Relaxed structures: P6/mmm TiB2(0001) on P63/mmc Ru(0001)

7 cells of TiB2(0001) on 9 of Ru(0001), with [1-540] along [11-20]; the film is strained by +1.1% and +1.1% in the plane and −0.1% along its normal. The learned potential PET-MAD placed the film on the substrate, for up to three pairs of terminations. DFT then relaxed up to 6 Å on each side of the interface, with the rest of the substrate held and the rest of the film rigid, and the same atoms of each slab alone.

The interface (56 B, 54 Ru and 28 Ti atoms), relaxed in r2SCAN+rVV10:
138
Lattice="8.0975 0 0 -4.0488 7.0126 0 0 0 38.4" pbc="T T F"
Ru 0.001 1.557 7.269
Ru 2.7 1.557 7.269
Ru 5.399 1.557 7.269
Ru -1.349 3.895 7.269
Ru 1.35 3.895 7.269
Ru 4.05 3.895 7.269
Ru -2.698 6.232 7.269
Ru 0.001 6.232 7.269
Ru 2.7 6.232 7.269
Ru 1.35 0.779 9.321
Ru 4.049 0.779 9.321
Ru 6.748 0.779 9.321
Ru 0 3.117 9.321
Ru 2.699 3.117 9.321
Ru 5.399 3.117 9.321
Ru -1.349 5.455 9.321
Ru 1.35 5.455 9.321
Ru 4.049 5.455 9.321
Ru -0.001 1.557 11.473
Ru 2.699 1.557 11.473
Ru 5.398 1.557 11.473
Ru -1.35 3.895 11.473
Ru 1.349 3.895 11.473
Ru 4.048 3.895 11.473
Ru -2.7 6.232 11.473
Ru -0.001 6.232 11.473
Ru 2.699 6.232 11.473
Ru 1.379 0.764 13.636
Ru 4.069 0.766 13.636
Ru 6.763 0.767 13.635
Ru 0.027 3.094 13.626
Ru 2.721 3.102 13.633
Ru 5.409 3.1 13.622
Ru -1.32 5.443 13.63
Ru 1.378 5.435 13.636
Ru 4.072 5.451 13.63
Ru 0.022 1.535 15.725
Ru 2.716 1.551 15.749
Ru 5.41 1.56 15.732
Ru -1.344 3.88 15.706
Ru 1.348 3.882 15.727
Ru 4.043 3.896 15.72
Ru -2.669 6.219 15.73
Ru 0.02 6.237 15.725
Ru 2.712 6.233 15.745
Ru -0.041 3.063 17.808
Ru 5.372 3.196 17.821
Ru -1.239 5.401 17.824
Ru 1.391 0.729 17.873
Ru 4.081 0.793 17.881
Ru 6.729 0.772 17.871
Ru 2.684 3.12 17.864
Ru 1.414 5.414 17.862
Ru 4.062 5.498 17.862
Ti -0.178 0.57 20.093
Ti 2.695 1.555 20.099
Ti 5.597 2.487 20.101
Ti 0.436 3.614 20.102
Ti 3.274 4.542 20.098
Ti -2 5.59 20.093
Ti 0.943 6.58 20.094
B -1.353 3.896 21.648
B 1.532 0.226 21.676
B 6.175 0.886 21.676
B 4.43 1.216 21.677
B 0.966 1.9 21.665
B -0.766 2.233 21.662
B 3.856 2.886 21.665
B 2.123 3.232 21.676
B 5.009 4.22 21.661
B 1.539 4.907 21.676
B -0.206 5.238 21.661
B 4.425 5.895 21.676
B 2.695 6.233 21.663
B -0.784 6.901 21.669
Ti -0.197 0.556 23.285
Ti 2.695 1.558 23.289
Ti 5.59 2.56 23.283
Ti 0.381 3.563 23.283
Ti 3.275 4.566 23.285
Ti -1.932 5.564 23.283
Ti 0.961 6.568 23.285
B 1.539 0.223 24.879
B 6.166 0.89 24.879
B 4.431 1.224 24.879
B 0.961 1.892 24.879
B -0.775 2.226 24.879
B 3.853 2.894 24.879
B 2.117 3.228 24.879
B -1.353 3.896 24.879
B 5.009 4.23 24.879
B 1.539 4.898 24.879
B -0.196 5.232 24.879
B 4.431 5.899 24.879
B 2.696 6.233 24.879
B -0.775 6.901 24.879
Ti -0.196 0.557 26.487
Ti 2.696 1.558 26.487
Ti 5.588 2.56 26.487
Ti 0.382 3.562 26.487
Ti 3.274 4.564 26.487
Ti -1.931 5.566 26.487
Ti 0.961 6.567 26.487
B 1.539 0.222 28.085
B 6.166 0.89 28.085
B 4.431 1.224 28.085
B 0.96 1.892 28.085
B -0.775 2.226 28.085
B 3.852 2.893 28.085
B 2.117 3.228 28.085
B -1.353 3.895 28.085
B 5.009 4.229 28.085
B 1.539 4.897 28.085
B -0.196 5.231 28.085
B 4.431 5.899 28.085
B 2.696 6.233 28.085
B -0.775 6.901 28.085
Ti -0.198 0.555 29.718
Ti 2.694 1.556 29.718
Ti 5.586 2.558 29.718
Ti 0.381 3.56 29.718
Ti 3.273 4.562 29.718
Ti -1.933 5.564 29.718
Ti 0.959 6.566 29.718
B 1.538 0.222 31.193
B 6.164 0.888 31.192
B 4.43 1.224 31.193
B 0.958 1.89 31.192
B -0.776 2.225 31.193
B 3.85 2.892 31.192
B 2.116 3.227 31.193
B -1.355 3.893 31.192
B 5.008 4.229 31.193
B 1.537 4.895 31.192
B -0.198 5.231 31.193
B 4.429 5.897 31.192
B 2.694 6.233 31.193
B -0.777 6.899 31.192

The strained slab of P6/mmm TiB2(0001) alone (56 B and 28 Ti atoms), relaxed in r2SCAN+rVV10:
84
Lattice="8.0975 0 0 -4.0488 7.0126 0 0 0 25.6" pbc="T T F"
Ti -0.193 0.551 7.297
Ti 2.699 1.552 7.297
Ti 5.591 2.554 7.297
Ti 0.385 3.556 7.297
Ti 3.277 4.558 7.297
Ti -1.928 5.56 7.297
Ti 0.963 6.561 7.297
B 1.539 0.218 8.815
B 6.172 0.883 8.815
B 4.431 1.22 8.815
B 0.966 1.885 8.815
B -0.774 2.222 8.815
B 3.858 2.887 8.815
B 2.118 3.224 8.815
B -1.347 3.888 8.815
B 5.01 4.225 8.815
B 1.545 4.89 8.815
B -0.196 5.227 8.815
B 4.437 5.892 8.815
B 2.696 6.229 8.815
B -0.769 6.894 8.815
Ti -0.193 0.551 10.426
Ti 2.699 1.552 10.426
Ti 5.591 2.554 10.426
Ti 0.385 3.556 10.426
Ti 3.277 4.558 10.426
Ti -1.928 5.56 10.426
Ti 0.964 6.561 10.425
B 1.542 0.217 12.028
B 6.169 0.885 12.028
B 4.434 1.218 12.028
B 0.964 1.886 12.028
B -0.772 2.22 12.028
B 3.856 2.888 12.028
B 2.12 3.222 12.028
B -1.35 3.89 12.028
B 5.012 4.224 12.028
B 1.542 4.892 12.028
B -0.193 5.226 12.028
B 4.434 5.894 12.028
B 2.699 6.228 12.028
B -0.772 6.895 12.028
Ti -0.193 0.551 13.636
Ti 2.699 1.552 13.636
Ti 5.591 2.554 13.636
Ti 0.385 3.556 13.636
Ti 3.277 4.558 13.636
Ti -1.928 5.56 13.636
Ti 0.964 6.561 13.636
B 1.542 0.216 15.234
B 6.169 0.884 15.234
B 4.434 1.218 15.234
B 0.963 1.886 15.234
B -0.772 2.22 15.234
B 3.855 2.888 15.234
B 2.12 3.222 15.234
B -1.35 3.889 15.234
B 5.012 4.223 15.234
B 1.542 4.891 15.234
B -0.193 5.225 15.234
B 4.434 5.893 15.234
B 2.699 6.227 15.234
B -0.772 6.895 15.234
Ti -0.195 0.549 16.867
Ti 2.697 1.551 16.867
Ti 5.589 2.552 16.867
Ti 0.384 3.554 16.867
Ti 3.276 4.556 16.867
Ti -1.93 5.558 16.867
Ti 0.962 6.56 16.867
B 1.541 0.216 18.342
B 6.167 0.882 18.341
B 4.433 1.218 18.342
B 0.961 1.884 18.341
B -0.773 2.22 18.342
B 3.853 2.886 18.341
B 2.119 3.221 18.342
B -1.352 3.888 18.341
B 5.011 4.223 18.342
B 1.54 4.889 18.341
B -0.194 5.225 18.342
B 4.432 5.891 18.341
B 2.697 6.227 18.342
B -0.774 6.893 18.341

The interface (56 B, 54 Ru and 28 Ti atoms), relaxed in r2SCAN+rVV10:
138
Lattice="8.0975 0 0 -4.0488 7.0126 0 0 0 38.4" pbc="T T F"
Ru 0.001 1.557 7.375
Ru 2.7 1.557 7.375
Ru 5.399 1.557 7.375
Ru -1.349 3.895 7.375
Ru 1.35 3.895 7.375
Ru 4.05 3.895 7.375
Ru -2.698 6.232 7.375
Ru 0.001 6.232 7.375
Ru 2.7 6.232 7.375
Ru 1.35 0.779 9.427
Ru 4.049 0.779 9.427
Ru 6.748 0.779 9.427
Ru 0 3.117 9.427
Ru 2.699 3.117 9.427
Ru 5.399 3.117 9.427
Ru -1.349 5.455 9.427
Ru 1.35 5.455 9.427
Ru 4.049 5.455 9.427
Ru -0.001 1.557 11.579
Ru 2.699 1.557 11.579
Ru 5.398 1.557 11.579
Ru -1.35 3.895 11.579
Ru 1.349 3.895 11.579
Ru 4.048 3.895 11.579
Ru -2.7 6.232 11.579
Ru -0.001 6.232 11.579
Ru 2.699 6.232 11.579
Ru 1.376 0.758 13.732
Ru 4.069 0.762 13.738
Ru 6.765 0.772 13.723
Ru 0.019 3.1 13.721
Ru 2.709 3.09 13.729
Ru 5.411 3.101 13.729
Ru -1.323 5.431 13.723
Ru 1.376 5.44 13.726
Ru 4.066 5.44 13.729
Ru 0.017 1.56 15.821
Ru 5.367 1.553 15.849
Ru -1.343 3.876 15.828
Ru 1.341 3.886 15.828
Ru 4.017 3.886 15.842
Ru -2.677 6.199 15.834
Ru 0.023 6.245 15.847
Ru 2.714 6.253 15.829
Ru 2.728 1.52 15.858
Ru 1.342 0.751 17.898
Ru 6.784 0.768 17.89
Ru 0.005 3.101 17.939
Ru 2.67 3.123 17.918
Ru 5.398 3.116 17.898
Ru -1.362 5.429 17.896
Ru 1.39 5.447 17.899
Ru 4.055 5.448 17.912
Ru 4.059 0.768 18.347
B 7.549 0.074 19.878
B 5.799 0.397 19.899
B 2.317 1.15 19.89
B 0.558 1.472 19.868
B 5.257 2.092 19.89
B 3.519 2.464 19.9
B -1.688 3.457 19.865
B 2.926 4.146 19.876
B 1.153 4.403 19.851
B -2.344 5.112 19.88
B 0.552 6.093 19.886
B -1.19 6.467 19.895
B 0.005 3.111 20.056
B 4.06 5.45 20.053
Ti 4.056 0.772 21.444
Ti 6.944 1.766 21.48
Ti 1.756 2.782 21.478
Ti 4.644 3.764 21.48
Ti -0.58 4.792 21.48
Ti 2.311 5.78 21.477
Ti -2.876 6.794 21.481
B 7.527 0.104 23.073
B 5.788 0.44 23.078
B 2.326 1.106 23.078
B 0.586 1.443 23.073
B 5.211 2.107 23.077
B 3.477 2.44 23.077
B 0.008 3.111 23.079
B -1.727 3.443 23.074
B 2.903 4.112 23.075
B 1.16 4.446 23.073
B -2.306 5.117 23.074
B 4.055 5.449 23.08
B 0.587 6.12 23.076
B -1.147 6.452 23.076
Ti 4.056 0.773 24.667
Ti 6.949 1.775 24.667
Ti 1.743 2.777 24.667
Ti 4.635 3.779 24.667
Ti -0.571 4.781 24.667
Ti 2.321 5.782 24.667
Ti -2.884 6.784 24.667
B 7.527 0.106 26.275
B 5.792 0.44 26.275
B 2.321 1.107 26.275
B 0.586 1.441 26.275
B 5.213 2.109 26.275
B 3.478 2.443 26.275
B 0.008 3.111 26.275
B -1.727 3.445 26.275
B 2.9 4.113 26.275
B 1.165 4.447 26.275
B -2.306 5.115 26.275
B 4.056 5.448 26.275
B 0.586 6.116 26.275
B -1.149 6.45 26.275
Ti 4.056 0.773 27.865
Ti 6.948 1.775 27.865
Ti 1.742 2.777 27.865
Ti 4.634 3.779 27.865
Ti -0.571 4.78 27.865
Ti 2.32 5.782 27.865
Ti -2.885 6.784 27.865
B 7.525 0.105 29.49
B 5.79 0.439 29.491
B 2.319 1.107 29.49
B 0.584 1.441 29.491
B 5.211 2.109 29.49
B 3.476 2.442 29.491
B 0.006 3.111 29.49
B -1.73 3.444 29.491
B 2.898 4.112 29.49
B 1.162 4.446 29.491
B -2.308 5.114 29.49
B 4.054 5.448 29.491
B 0.584 6.116 29.49
B -1.151 6.45 29.491
Ti 4.054 0.772 31.044
Ti 6.946 1.774 31.044
Ti 1.74 2.776 31.044
Ti 4.632 3.778 31.044
Ti -0.573 4.78 31.044
Ti 2.319 5.781 31.044
Ti -2.887 6.783 31.044

The strained slab of P6/mmm TiB2(0001) alone (56 B and 28 Ti atoms), relaxed in r2SCAN+rVV10:
84
Lattice="8.0975 0 0 -4.0488 7.0126 0 0 0 25.6" pbc="T T F"
B 7.507 0.104 7.236
B 5.771 0.444 7.236
B 2.301 1.106 7.236
B 0.565 1.446 7.236
B 5.193 2.108 7.236
B 3.457 2.448 7.236
B -0.012 3.109 7.236
B -1.748 3.449 7.236
B 2.879 4.111 7.236
B 1.144 4.451 7.236
B -2.326 5.113 7.236
B 4.036 5.453 7.236
B 0.566 6.115 7.236
B -1.17 6.455 7.236
Ti 4.036 0.775 8.717
Ti 6.928 1.777 8.718
Ti 1.722 2.779 8.718
Ti 4.614 3.78 8.718
Ti -0.591 4.782 8.718
Ti 2.301 5.784 8.718
Ti -2.905 6.786 8.718
B 7.509 0.107 10.363
B 5.769 0.441 10.363
B 2.303 1.109 10.363
B 0.563 1.443 10.363
B 5.195 2.111 10.363
B 3.455 2.445 10.363
B -0.01 3.112 10.363
B -1.75 3.447 10.363
B 2.882 4.114 10.363
B 1.142 4.448 10.363
B -2.324 5.116 10.363
B 4.034 5.45 10.363
B 0.568 6.118 10.363
B -1.172 6.452 10.363
Ti 4.036 0.775 11.965
Ti 6.928 1.777 11.965
Ti 1.723 2.779 11.965
Ti 4.615 3.781 11.965
Ti -0.591 4.782 11.965
Ti 2.301 5.784 11.965
Ti -2.905 6.786 11.965
B 7.507 0.107 13.573
B 5.771 0.441 13.573
B 2.301 1.109 13.573
B 0.566 1.443 13.573
B 5.193 2.111 13.573
B 3.458 2.445 13.573
B -0.012 3.113 13.573
B -1.748 3.447 13.573
B 2.879 4.114 13.573
B 1.144 4.448 13.573
B -2.326 5.116 13.573
B 4.036 5.45 13.573
B 0.566 6.118 13.573
B -1.169 6.452 13.573
Ti 4.035 0.775 15.162
Ti 6.927 1.777 15.162
Ti 1.722 2.778 15.162
Ti 4.614 3.78 15.162
Ti -0.592 4.782 15.162
Ti 2.3 5.784 15.162
Ti -2.905 6.786 15.162
B 7.504 0.107 16.788
B 5.769 0.441 16.788
B 2.299 1.109 16.788
B 0.564 1.442 16.788
B 5.191 2.11 16.788
B 3.456 2.444 16.788
B -0.015 3.112 16.788
B -1.75 3.446 16.788
B 2.877 4.114 16.788
B 1.142 4.448 16.788
B -2.328 5.116 16.788
B 4.034 5.45 16.788
B 0.564 6.118 16.788
B -1.171 6.451 16.788
Ti 4.034 0.774 18.342
Ti 6.925 1.776 18.342
Ti 1.72 2.778 18.342
Ti 4.612 3.779 18.342
Ti -0.594 4.781 18.342
Ti 2.298 5.783 18.342
Ti -2.907 6.785 18.342
